Relaxed structures: Ga3Pt on amorphous SiO2

The learned potential PET-MAD made the oxide and the electrode by melting and quenching. DFT then relaxed the atoms toward forces of 0.1 eV/Å.

A periodic stack of oxide and electrode (Ga50O68Pt17Si34), relaxed in r2SCAN:
169
Lattice="10.5 0 0 0 10.5 0 0 0 26.2554" pbc="T T T"
Si 5.312 1.24 0.065
Si 2.167 7.465 0.16
O 6.45 7.858 0.217
O 1.691 5.915 0.285
O 3.902 1.931 0.4
Si 4.976 8.596 0.363
O 8.925 9.007 0.379
O 8.222 3.342 0.59
Si 2.688 2.727 1.106
Si 7.834 8.065 1.085
O 6.396 1.518 1.225
O 1.77 8.421 1.414
O 8.645 6.734 1.615
Si 7.737 2.251 1.759
O 1.697 1.752 1.923
O 4.623 8.736 1.926
O 8.839 1.1 2.14
O 3.299 3.815 2.155
O 7.293 8.776 2.424
Si 1.505 9.01 2.927
O 10.427 9.511 2.92
Si 5.782 8.893 2.999
O 7.332 2.926 3.193
Si 8.935 6.358 3.163
Si 9.504 0.288 3.412
Si 1.658 1.371 3.499
O 2.284 10.346 3.488
O 10.13 5.283 3.628
O 5.76 10.336 3.693
Si 3.439 3.781 3.779
O 7.551 5.859 3.854
O 2.09 7.798 3.859
O 5.515 7.676 3.997
O 0.131 1.291 4.06
O 4.936 3.37 4.198
O 9.56 7.466 4.248
O 2.465 2.552 4.289
O 3.119 5.279 4.347
O 8.331 10.404 4.507
Si 6.444 2.945 4.565
Si 2.64 6.722 4.949
Si 6.753 0 4.974
Si 10.257 6.186 5.055
O 6.487 1.538 5.406
Si 7.517 5.563 5.468
O 7.027 4.036 5.615
Si 5.473 7.761 5.599
O 1.215 6.354 5.736
O 3.865 7.383 5.868
O 6.18 9.251 5.948
O 9.055 5.691 6.061
O 6.453 6.59 6.168
Ga 1.551 4.007 8.42
Ga 9.111 10.195 8.38
Ga 5.24 0.837 8.484
Ga 1.6 1.389 8.496
Ga 9.742 2.478 8.591
Ga 6.083 3.472 8.561
Pt 3.645 2.771 8.917
Ga 8.413 7.749 8.896
Ga 3.448 9.62 8.936
Pt 7.538 1.478 9.13
Ga 7.514 5.397 9.239
Pt 0.984 9.625 9.166
Ga 0.759 7.267 9.469
Ga 9.927 4.867 9.801
Ga 4.216 4.775 10.188
Ga 6.053 7.457 10.43
Ga 6.862 9.934 10.407
Pt 1.846 5.416 10.55
Ga 10.386 0.61 10.883
Ga 3.467 1.398 10.989
Ga 9.317 8.66 11.07
Ga 6.781 2.736 11.229
Pt 9.291 2.797 11.215
Pt 4.459 9.28 11.277
Ga 1.953 9.182 11.496
Pt 6.253 5.226 11.556
Ga 3.581 6.911 11.632
Ga 1.257 3.351 11.788
Pt 8.243 0.215 12.434
Ga 5.704 0.821 12.464
Ga 8.586 4.883 12.544
Ga 0.208 6.348 12.535
Pt 1.622 0.979 12.657
Ga 4.762 3.992 13.117
Pt 0.124 8.931 13.216
Pt 2.521 5.131 13.405
Ga 6.671 6.691 13.528
Ga 9.529 2.065 13.597
Ga 8.107 8.669 13.783
Ga 3.79 10.341 13.794
Ga 2.51 2.71 14.213
Ga 4.23 7.112 14.153
Ga 1.653 7.325 14.484
Ga 7.27 0.873 14.68
Pt 4.983 2.024 14.805
Ga 1.225 0.042 14.967
Ga 6.772 3.804 15.137
Ga 9.331 4.682 15.137
Pt 0.275 2.505 15.716
Pt 3.235 8.91 15.742
Ga 10.072 8.397 15.784
Ga 1.428 4.823 15.945
Pt 5.714 5.987 16.024
Ga 4.036 4.151 16.05
Ga 7.956 6.993 16.119
Pt 7.885 9.512 16.267
Ga 5.616 8.607 16.508
Ga 4.119 0.524 16.78
Ga 9.938 0.396 16.907
Ga 8.497 2.68 16.892
Ga 2.397 2.29 17.008
Pt 1.341 7.112 17.015
Ga 6.574 0.984 17.196
Ga 3.683 6.669 17.212
Ga 1.486 9.542 17.643
Ga 7.4 4.912 17.664
Ga 9.839 5.974 17.69
O 3.242 9.703 20.08
O 4.546 4.547 20.246
O 3.243 2.059 20.257
O 7.773 0.407 20.361
O 4.905 7.302 20.389
O 9.868 9.098 20.533
O 5.726 2.259 20.798
Si 4.431 8.823 20.816
Si 2.865 0.611 20.887
O 5.535 10.028 20.866
Si 4.324 3.08 20.952
O 1.262 0.551 21.055
Si 6.428 0.865 21.169
Si 4.829 5.854 21.208
Si 8.525 9.756 21.227
Si 0.294 9.914 21.643
O 7.462 8.706 21.882
O 6.137 5.401 22.138
O 3.556 5.918 22.23
O 3.644 0.598 22.344
O 3.876 8.546 22.318
O 9.457 0.044 22.357
O 3.797 3.378 22.48
O 6.971 1.098 22.694
O 1.086 8.992 22.698
Si 4.034 9.821 23.298
Si 3.499 4.739 23.354
Si 6.866 8.598 23.411
O 5.619 9.653 23.72
Si 6.212 5.601 23.798
O 6.204 7.21 23.823
O 2.079 4.792 24.132
Si 7.32 1.59 24.191
O 8.322 2.862 24.193
O 8.251 8.726 24.227
O 4.797 4.978 24.343
Si 1.344 9.25 24.277
O 2.855 9.875 24.427
O 7.447 5.111 24.769
O 5.897 1.869 24.937
O 0.09 10.09 24.885
O 1.348 7.869 25.079
O 8.111 0.563 25.164
Si 9.03 9.75 25.201
Si 8.544 3.996 25.341
O 10.086 4.588 25.329
Si 1.224 4.703 25.535
O 3.763 7.68 26.053
O 1.75 3.358 26.228
O 5.081 10.143 26.153

A periodic stack of oxide and electrode (Ga50O68Pt17Si34), relaxed in r2SCAN:
169
Lattice="10.5 0 0 0 10.5 0 0 0 27.2446" pbc="T T T"
O 1.728 6.187 0.13
O 3.905 0.285 0.263
O 2.968 3.876 0.764
O 5.57 8.856 1.027
Si 6.968 8.068 1.149
O 10.338 7.851 1.228
Si 0.815 6.576 1.423
O 8.123 9.14 1.487
Si 4.528 9.991 1.499
O 10.47 5.21 1.672
O 1.976 1.629 2.061
O 3.275 9.184 2.141
O 10.344 10.389 2.106
Si 2.726 3.092 2.186
Si 9.583 8.962 2.157
O 6.82 6.929 2.33
O 5.266 0.606 2.42
O 10.18 2.602 2.549
Si 0.536 1.211 2.742
O 1.735 7.046 2.689
Si 0.162 4.128 2.871
O 4.101 2.85 2.993
O 4.266 6.861 3.037
O 1.77 4.014 3.12
Si 3.023 7.912 3.108
Si 5.752 7.259 3.501
Si 4.851 1.569 3.645
O 9.335 8.399 3.666
O 5.86 8.899 3.806
O 9.939 4.843 4.09
O 0.786 0.767 4.3
O 6.091 2.191 4.504
O 3.928 0.681 4.636
O 2.918 8.581 4.584
O 8.822 2.209 4.771
O 7.55 4.463 5.149
O 6.019 6.938 5.098
Si 7.356 2.823 5.241
Si 9.125 8.28 5.276
Si 9.075 5.068 5.419
Si 6.131 8.578 5.407
Si 3.494 9.843 5.445
O 9.154 6.685 5.698
Si 0.665 0.132 5.792
O 7.674 8.896 5.793
O 10.275 9.262 5.893
O 4.884 9.294 6.201
Si 9.33 2.427 6.349
O 2.188 10.308 6.322
O 9.762 4.017 6.515
O 10.442 1.308 6.713
O 7.72 2.389 6.825
Ga 7.494 6.739 8.794
Ga 9.938 7.203 9.203
Ga 2.035 9.154 9.546
Ga 10.409 10.43 9.518
Ga 4.528 9.327 9.813
Ga 8.421 4.471 9.953
Ga 5.534 5.473 9.96
Pt 1.676 6.782 9.981
Ga 3.056 4.792 10.161
Ga 8.302 9.009 10.228
Ga 6.769 2.572 10.419
Ga 0.024 2.329 10.596
Ga 4.082 1.191 10.706
Ga 0.478 4.768 10.676
Pt 6.165 7.781 10.782
Pt 8.5 0.927 10.865
Ga 3.736 7.112 11.435
Pt 1.754 0.35 11.527
Pt 4.747 3.516 11.494
Ga 6.335 10.369 11.458
Ga 8.634 6.698 11.589
Ga 2.277 2.813 11.852
Ga 0.909 8.166 11.943
Ga 6.76 4.82 12.465
Pt 9.3 4.196 12.555
Ga 10.033 10.381 12.613
Ga 3.248 9.383 12.879
Ga 8.401 1.945 13.23
Ga 6.75 7.754 13.284
Ga 5.016 1.841 13.496
Ga 3.979 5.154 13.483
Pt 9.404 8.126 13.58
Ga 0.185 5.948 13.719
Pt 2.422 7.075 13.77
Pt 5.495 9.924 13.766
Ga 1.762 0.83 14.117
Ga 0.383 3.148 14.342
Pt 2.926 3.048 14.374
Pt 6.137 5.789 14.75
Ga 7.832 9.809 14.656
Ga 7.893 4.04 14.865
Ga 4.592 7.71 14.967
Pt 9.904 0.704 15.053
Ga 0.758 8.577 15.262
Pt 7.032 1.682 15.371
Pt 3.069 9.617 15.431
Ga 5.212 3.546 15.451
Ga 8.369 6.853 15.482
Ga 2.079 5.183 15.667
Pt 9.985 4.938 16.028
Ga 5.316 0.02 16.254
Ga 2.97 1.606 16.589
Ga 9.385 2.629 16.754
Ga 5.238 6.252 17.108
Ga 8.704 10.194 17.236
Ga 0.796 0.486 17.266
Ga 7.096 8.187 17.547
Pt 5.16 2.301 17.685
Ga 0.606 6.515 17.702
Ga 2.06 8.824 17.659
Ga 3.577 4.293 17.752
Pt 4.579 8.566 17.784
Ga 8.583 6.068 18.049
Ga 6.622 4.341 18.087
Ga 7.497 1.671 18.151
Ga 3.172 6.574 18.705
Ga 4.93 0.17 18.918
O 0.473 3.182 20.052
O 2.749 2.111 20.943
O 6.343 5.621 21.038
Si 1.143 2.121 21.146
O 0.617 0.586 21.228
O 5.196 0.873 21.161
O 8.833 4.257 21.248
Si 10.45 4.149 21.303
O 0.342 8.323 21.285
O 0.512 5.651 21.624
Si 4.173 2.121 21.66
O 4.897 3.535 21.681
Si 7.807 5.396 21.787
O 8.663 6.762 21.883
Si 10.269 7.02 22.089
Si 0.487 9.735 22.117
Si 5.569 4.859 22.306
O 0.629 3.094 22.384
Si 5.144 0.233 22.694
O 4.431 9.291 22.79
O 9.61 9.757 23.013
O 7.019 4.747 23.106
O 1.804 9.594 23.066
O 4.095 1.439 23.157
O 4.454 5.545 23.229
O 6.535 0.322 23.498
O 10.409 7.41 23.694
Si 3.143 9.061 23.789
O 3.063 7.503 24.207
Si 9.473 8.652 24.229
O 8.028 7.962 24.488
O 0.208 1.598 24.58
Si 4.131 6.343 24.608
Si 6.655 0.456 25.129
O 5.521 7.05 25.07
O 3.47 9.917 25.109
O 8.131 1.028 25.511
Si 6.794 7.923 25.543
O 9.901 9.584 25.513
Si 9.739 0.722 25.614
O 5.358 1.305 25.627
O 3.495 5.322 25.713
O 6.418 9.484 25.747
O 2.657 1.784 25.812
Si 1.105 2.232 25.837
Si 3.857 0.722 25.978
O 1.225 3.846 26.064
Si 2.363 4.8 26.784
O 0.07 1.414 26.885
O 7.266 7.343 26.98

A periodic stack of oxide and electrode (Ga50O68Pt17Si34), relaxed in r2SCAN:
169
Lattice="10.5 0 0 0 10.5 0 0 0 27.5773" pbc="T T T"
Si 2.739 5.581 0.055
Si 1.435 9.776 0.418
O 0.377 2.287 0.515
O 1.176 5.727 0.515
Si 0.128 6.978 0.514
O 0.93 8.325 0.874
O 6.216 8.694 0.991
O 3.596 4.767 1.192
Si 3.744 3.136 1.331
O 9.407 6.864 1.562
O 1.476 0.242 1.712
Si 1.046 1.799 1.928
O 5.018 2.525 2.115
O 2.406 2.654 2.114
O 6.881 0.527 2.312
Si 6.58 9.402 2.379
Si 9.017 7.38 3.043
O 7.88 8.578 2.996
Si 6.078 1.752 3.068
O 5.115 9.306 3.107
O 10.496 1.968 3.157
O 6.962 2.934 3.732
O 8.479 6.075 3.835
O 10.446 7.738 3.785
O 2.899 0.426 4.231
Si 4.39 10.212 4.241
O 5.379 1 4.343
Si 10.176 2.445 4.696
O 10.21 4.082 4.66
O 4.299 5.029 5.04
Si 9.17 5.278 5.073
O 1.932 6.112 5.099
Si 0.696 7.197 5.14
Si 7.332 3.129 5.314
O 8.685 2.126 5.367
O 4.229 9.117 5.413
Si 2.394 1.146 5.641
O 0.871 1.729 5.558
O 7.92 4.565 5.798
O 1.372 8.52 5.771
O 3.385 2.411 5.892
O 10.007 6.386 5.932
Si 3.257 5.897 6.047
O 5.89 3.111 6.134
Si 4.351 3.703 6.066
Si 2.885 8.859 6.302
O 3.367 7.342 6.849
O 2.567 10.439 6.766
O 3.489 4.669 7.172
Ga 5.35 9.912 9.138
Ga 7.871 3.741 9.168
Ga 5.489 4.362 9.439
Ga 7.718 1.343 9.636
Ga 9.765 7.935 9.585
Ga 1.024 2.018 9.773
Ga 2.9 0.24 9.939
Ga 9.57 5.416 9.86
Ga 10.042 10.464 10.12
Ga 3.117 4.026 10.236
Ga 1.784 6.376 10.214
Pt 7.742 9.456 10.164
Ga 4.803 1.953 10.258
Ga 6.259 7.544 10.498
Pt 1.425 8.785 10.628
Ga 3.815 8.344 11.018
Pt 0.781 4.12 11.107
Pt 4.491 5.923 11.346
Ga 7.116 5.236 11.406
Ga 5.963 0.152 11.597
Ga 9.346 2.377 11.685
Pt 6.828 2.774 11.807
Pt 8.622 7.22 11.799
Pt 2.636 2.051 11.965
Ga 1.147 0.074 12.381
Ga 4.593 3.539 12.715
Ga 0.416 8.015 12.793
Ga 2.427 5.439 12.876
Ga 10.163 5.492 12.862
Ga 8.082 9.428 12.885
Ga 0.717 2.903 13.579
Pt 9.678 0.821 13.72
Ga 5.203 6.68 13.691
Ga 3.345 0.542 13.785
Ga 7.257 1.329 13.893
Pt 5.546 9.865 13.857
Ga 7.291 3.994 13.95
Ga 7.836 6.53 14.077
Ga 3.573 8.486 14.648
Pt 1.312 9.482 14.723
Pt 3.138 2.963 14.786
Pt 9.471 4.633 15.092
Pt 3.154 5.999 15.219
Ga 0.667 6.832 15.247
Ga 5.17 1.373 15.48
Ga 5.181 4.388 15.482
Ga 6.712 8.491 15.482
Ga 9.467 9.653 15.549
Ga 1.211 4.156 16.029
Ga 1.425 1.272 16.128
Ga 9.581 2.172 16.073
Pt 7.198 2.805 16.22
Pt 8.739 7.337 16.319
Pt 4.986 9.6 16.937
Ga 7.833 5.111 17.017
Ga 2.403 9.507 17.101
Ga 4.138 7.302 17.152
Ga 3.312 3.78 17.442
Ga 6.991 0.6 17.509
Ga 3.717 1.192 17.735
Ga 0.357 8.241 17.746
Ga 1.758 6.071 17.773
Pt 5.463 5.215 17.945
Ga 6.653 7.486 18.09
Ga 8.558 9.244 18.141
Ga 5.825 2.807 18.445
Ga 3.725 5.932 19.527
O 7.85 1.641 20.267
O 10.322 0.072 20.825
O 10.207 2.729 20.774
Si 9.343 1.371 21.01
O 0.353 7.793 21.128
O 0.935 5.08 21.457
O 5.964 0.314 21.624
Si 7.056 1.521 21.737
Si 0.054 9.265 21.808
Si 0.172 3.713 21.963
Si 0.917 6.589 22.103
O 8.54 1.274 22.451
O 9.112 9.122 22.5
O 2.382 7.099 22.61
O 6.327 2.634 22.703
O 4.029 9.189 22.748
O 1.336 9.486 22.821
O 9.399 4.214 22.866
O 1.061 2.778 22.966
Si 5.336 10.108 22.968
Si 2.624 8.566 23.296
O 10.453 6.507 23.416
O 6.611 9.286 23.535
Si 8.213 9.25 23.816
O 4.918 0.824 23.97
Si 9.832 5.174 24.116
Si 5.749 2.216 24.188
Si 1.026 2.913 24.589
O 8.479 7.918 24.622
O 8.679 10.485 24.74
O 4.858 3.347 24.916
O 0.561 4.443 24.889
O 2.696 8.395 24.911
O 2.464 2.489 25.146
O 8.618 5.458 25.141
O 6.934 1.89 25.227
O 10.487 1.989 25.384
Si 8.546 6.925 25.847
Si 7.782 0.695 25.879
Si 3.6 3.297 25.939
O 5.002 8.464 26.14
O 3.011 4.765 26.254
Si 3.421 8.38 26.369
O 6.936 10.005 26.525
O 9.938 7.109 26.641
O 7.253 7.243 26.748
Si 10.269 1.409 26.871
O 0.399 10.419 26.935
Si 6.363 8.585 26.984
O 8.675 1.328 27.058
O 3.219 7.068 27.285
O 2.872 9.621 27.26
O 3.886 2.581 27.372

A periodic stack of oxide and electrode (Ga50O68Pt17Si34), relaxed in r2SCAN:
169
Lattice="10.5 0 0 0 10.5 0 0 0 26.524" pbc="T T T"
Si 2.382 2.757 0.023
O 4.448 9.218 0.06
Si 8.383 4.514 0.175
O 7.07 5.452 0.228
O 1.007 3.271 0.714
Si 5.584 5.882 0.7
O 9.701 5.239 0.769
O 9.182 9.452 0.941
O 3.565 2.673 1.088
O 8.173 3.19 1.08
O 1.727 5.733 1.329
Si 0.537 4.637 1.45
O 5.566 7.304 1.485
Si 4.496 8.521 1.543
O 5.008 4.776 1.714
O 3.035 7.954 1.937
O 5.95 2.328 2.054
Si 4.636 3.267 2.13
O 0.399 7.82 2.193
Si 1.799 7.016 2.326
Si 10.072 9.202 2.264
Si 7.448 2.777 2.465
O 0.66 10.369 2.502
O 4.908 9.617 2.645
O 0.301 4.411 3.048
O 8.312 1.627 3.219
O 1.921 1.856 3.478
O 7.299 4.024 3.521
O 9.054 9.305 3.515
O 4.052 3.31 3.637
O 1.907 6.368 3.821
O 8.408 6.775 3.767
Si 1.1 0.536 3.901
Si 5.402 9.803 4.175
Si 1.03 5.091 4.345
O 5.777 0.852 4.441
Si 8.145 8.295 4.358
O 6.635 8.789 4.42
Si 2.834 2.711 4.509
Si 8.909 1.578 4.748
O 10.349 0.946 4.819
O 1.93 10.07 4.884
Si 7.564 3.913 5.128
O 1.965 3.98 5.076
O 8.977 3.115 5.274
Si 8.923 6.322 5.276
O 4.297 9.507 5.305
O 10.393 5.666 5.358
O 3.283 1.66 5.666
O 7.908 0.835 5.788
O 6.4 3.033 5.823
O 8.757 7.858 5.846
Si 6.361 1.394 5.871
O 7.785 5.326 5.861
Si 3.134 10.494 5.94
O 5.579 0.878 7.145
Ga 3.466 7.413 8.237
Ga 1.855 5.363 8.321
Ga 3.046 10.041 8.351
Ga 5.863 8.742 8.577
Ga 5.166 1.56 8.871
Ga 10.087 4.074 8.855
Ga 5.922 6.316 9.107
Ga 3.165 3.17 9.177
Ga 7.886 2.543 9.441
Ga 9.841 6.649 9.624
Ga 7.208 0.023 9.707
Pt 7.914 5.048 9.759
Ga 1.136 10.222 9.891
Ga 5.685 3.85 10.141
Pt 3.749 5.547 10.213
Ga 1.781 7.373 10.326
Ga 9.109 8.878 10.425
Ga 0.933 2.451 10.474
Pt 4.777 10.151 10.485
Pt 9.441 0.884 10.561
Pt 1.083 4.941 11.279
Ga 4.451 7.815 11.275
Ga 2.942 1.123 11.644
Ga 9.275 4.139 11.656
Ga 7.193 6.458 11.748
Pt 5.29 2.111 12.048
Pt 2.289 9.219 12.046
Ga 3.401 3.903 12.143
Ga 7.871 1.673 12.441
Ga 0.622 7.157 12.612
Ga 10.407 10.088 12.59
Ga 6.079 10.148 12.671
Pt 8.805 8.059 12.847
Pt 5.031 6.016 13.07
Ga 6.435 4.006 13.199
Ga 0.705 4.268 13.703
Ga 3.213 7.62 13.69
Ga 10.434 1.659 13.972
Ga 6.543 7.979 14.002
Pt 8.733 3.608 14.051
Pt 2.426 2.426 14.175
Ga 2.226 10.347 14.344
Ga 4.773 1.513 14.453
Ga 3.202 4.912 14.459
Ga 9.114 6.081 14.485
Pt 4.603 9.482 14.863
Pt 1.201 6.487 14.989
Ga 9.501 8.89 15.121
Ga 7.425 1.887 15.459
Ga 5.609 5.909 15.645
Pt 9.472 0.662 16.18
Pt 7.666 7.282 16.307
Ga 3.195 7.614 16.283
Pt 1.165 9.114 16.419
Ga 9.728 3.103 16.623
Ga 7.892 4.742 16.604
Ga 1.302 1.117 16.713
Ga 3.048 2.775 16.735
Ga 7.469 9.838 16.686
Pt 3.523 5.19 16.906
Ga 5.41 0.8 17.038
Ga 5.604 3.586 16.955
Ga 0.998 4.776 16.974
Ga 10.075 7.074 17.051
Ga 5.503 8.27 17.189
Ga 3.316 9.958 17.449
Ga 1.821 6.919 18.414
O 5.911 4.359 19.451
O 8.494 3.61 20.403
O 3.591 2.717 20.456
O 0.818 3.752 20.558
Si 4.707 3.958 20.565
Si 7.094 4.428 20.678
O 3.434 5.009 20.814
Si 2.388 3.728 21.076
O 7.477 5.943 21.124
O 10.104 1.536 21.151
Si 9.885 3.147 21.172
O 1.008 9.692 21.245
O 9.565 7.558 21.308
O 5.922 3.822 21.702
Si 0.091 8.569 22.048
Si 0.254 0.413 22.11
Si 8.323 6.885 22.144
O 2.231 3.429 22.655
O 9.587 3.54 22.703
O 7.486 8.098 22.824
O 9.725 9.803 22.76
O 0.929 7.703 23.128
O 1.085 1.073 23.34
O 8.915 5.987 23.347
O 3.208 5.559 23.662
Si 9.591 4.628 23.899
Si 2.17 4.363 23.967
O 5.777 9.875 24.113
O 4.08 7.92 24.235
Si 7.129 8.909 24.182
O 0.649 4.852 24.252
Si 1.187 8.077 24.697
O 1.929 9.517 24.728
Si 1.298 0.491 24.86
Si 3.528 6.556 24.879
O 8.22 9.765 24.958
Si 5.057 8.817 25.144
O 8.731 4.112 25.158
O 2.748 3.735 25.319
O 6.444 7.915 25.299
O 2.077 6.99 25.477
O 10.272 8.223 25.452
O 10.385 0.398 25.627
O 2.254 1.335 25.811
Si 9.495 9.582 25.894
O 4.533 5.973 25.983

A periodic stack of oxide and electrode (Ga50O68Pt17Si34), relaxed in r2SCAN:
169
Lattice="10.5 0 0 0 10.5 0 0 0 27.2454" pbc="T T T"
Si 0.652 6.025 0.244
O 1.345 1.743 0.266
Si 0.373 3.052 0.489
O 4.57 8.024 0.737
O 7.287 9.685 0.68
O 0.832 4.541 0.897
O 0.855 9.695 0.878
Si 5.408 5.04 1.326
O 0.306 7.142 1.371
O 6.662 6.136 1.476
O 9.8 2.645 1.648
O 3.983 5.721 1.695
Si 0.981 8.497 1.982
Si 3.947 7.332 2.059
O 2.505 8.029 2.332
Si 7.318 9.93 2.253
O 5.876 0.201 2.47
O 8.753 0.14 2.579
O 6.041 4.124 2.555
O 8.731 4.805 2.629
Si 7.214 5.28 2.776
Si 9.492 3.446 3.024
O 7.267 8.616 3.2
O 0.23 9.085 3.315
O 4.879 7.498 3.368
Si 9.956 10.479 3.688
O 0.622 1.155 3.826
O 0.387 3.744 3.803
Si 5.2 0.504 3.894
O 3.92 1.472 4.061
O 8.558 2.617 4.07
O 7.052 6.149 4.111
Si 6.343 7.611 4.081
O 6.439 1.167 4.702
Si 0.852 2.517 4.764
O 4.747 9.721 4.78
O 9.135 0.192 5.103
O 2.296 2.889 5.362
Si 8.835 1.772 5.45
Si 3.457 1.776 5.627
O 6.32 8.012 5.653
O 10.261 2.378 5.994
Si 5.271 9.138 6.237
Si 6.227 1.391 6.291
O 4.852 2.271 6.415
O 2.793 0.604 6.472
O 7.706 2.022 6.617
O 6.062 10.426 6.972
Ga 3.787 8.435 7.959
Ga 5.49 5.155 8.112
Ga 2.345 0.126 8.239
Ga 1.007 7.711 8.318
Ga 9.965 1.724 8.739
Pt 3.214 6.097 8.675
Ga 1.071 4.988 8.853
Ga 7.526 3.851 9
Pt 0.09 9.958 9.077
Ga 3.467 3.662 9.218
Ga 7.508 7.644 9.212
Ga 9.375 6.184 9.601
Ga 5.644 2.289 9.922
Ga 5.074 7.326 9.928
Ga 4.8 9.95 9.943
Ga 8.204 9.984 9.879
Pt 9.822 3.747 10.006
Pt 3.185 1.435 10.23
Ga 2.07 6.967 10.9
Ga 6.819 5.511 10.984
Ga 10.411 8.324 10.976
Ga 1.639 3.374 11.144
Ga 0.796 0.59 11.162
Pt 6.662 0.512 11.464
Ga 8.122 2.634 11.491
Ga 4.229 5.164 11.669
Ga 2.808 9.817 11.866
Pt 8.521 7.018 12.057
Pt 4.104 7.752 12.184
Ga 10.19 5.14 12.312
Ga 6.553 8.534 12.331
Pt 6.012 3.573 12.444
Ga 4.176 1.741 12.515
Pt 10.338 2.369 12.657
Pt 2.119 5.404 12.889
Ga 8.726 0.469 13.062
Pt 4.993 10.058 13.632
Ga 7.538 5.257 13.72
Ga 9.273 8.652 13.736
Ga 1.269 0.559 13.879
Ga 6.293 1.671 14.133
Ga 1.714 3.271 14.129
Ga 4.713 6.539 14.235
Ga 4.436 4.001 14.447
Ga 3.042 8.593 14.353
Ga 9.081 3.405 14.584
Ga 0.86 6.613 14.69
Pt 3.466 1.64 14.942
Pt 7.118 7.46 14.863
Pt 0.756 8.982 15.33
Ga 6.941 9.812 15.727
Pt 0.634 4.554 16.025
Pt 7.863 1.668 16.07
Ga 4.409 9.978 16.253
Ga 9.569 10.469 16.319
Ga 8.823 5.533 16.38
Ga 9.135 7.949 16.427
Ga 2.82 5.735 16.593
Ga 5.709 6.295 16.593
Ga 1.796 0.439 16.686
Ga 5.397 1.76 16.807
Ga 10.18 2.426 16.879
Ga 2.76 8.209 16.95
Ga 2.398 2.937 17.006
Ga 7.146 3.853 16.965
Pt 4.636 4.099 17.229
Ga 4.633 4.609 19.546
O 8.765 4.24 19.989
O 0.672 5.543 20.335
O 0.701 2.81 20.378
Si 10.315 4.162 20.611
O 1.893 0.382 21.35
O 1.904 8.014 21.377
Si 8.18 4.542 21.536
Si 0.984 1.748 21.613
Si 1.334 6.452 21.567
O 8.047 6.146 21.732
O 9.01 8.588 21.7
O 9.995 1.01 21.794
O 6.844 3.79 22.045
O 2.471 5.402 22.097
O 9.654 4.089 22.153
Si 1.792 9.462 22.205
Si 9.479 10.037 22.359
Si 9.063 7.155 22.513
O 0.096 6.643 22.567
O 1.763 2.781 22.703
O 4.277 3.563 22.905
O 0.372 9.521 23.029
Si 2.732 4.099 23.066
O 8.088 10.365 23.087
Si 5.846 3.284 23.256
O 2.848 9.613 23.422
O 6.171 1.698 23.505
Si 7.458 0.915 24.117
O 8.643 7.079 24.068
O 8.645 1.978 24.458
O 2.528 4.833 24.537
O 6.204 4.065 24.607
O 1.954 7.587 24.693
Si 2.384 9.166 24.923
Si 2.682 6.258 25.337
O 7.175 0.097 25.481
O 4.24 6.655 25.586
O 1.309 10.185 25.619
Si 8.736 6.773 25.657
O 6.146 8.313 25.925
O 3.672 9.216 25.884
Si 8.977 2.202 26.024
O 7.624 5.653 26.046
Si 6.781 4.273 26.097
O 10.171 3.253 26.274
O 10.108 6.158 26.26
O 8.637 8.283 26.264
Si 4.651 8.027 26.375
Si 7.354 9.262 26.398
O 9.601 0.787 26.646
O 7.636 2.96 26.594
O 2.11 6.232 26.841
Si 0.667 0.328 26.98
O 5.504 4.379 27.108
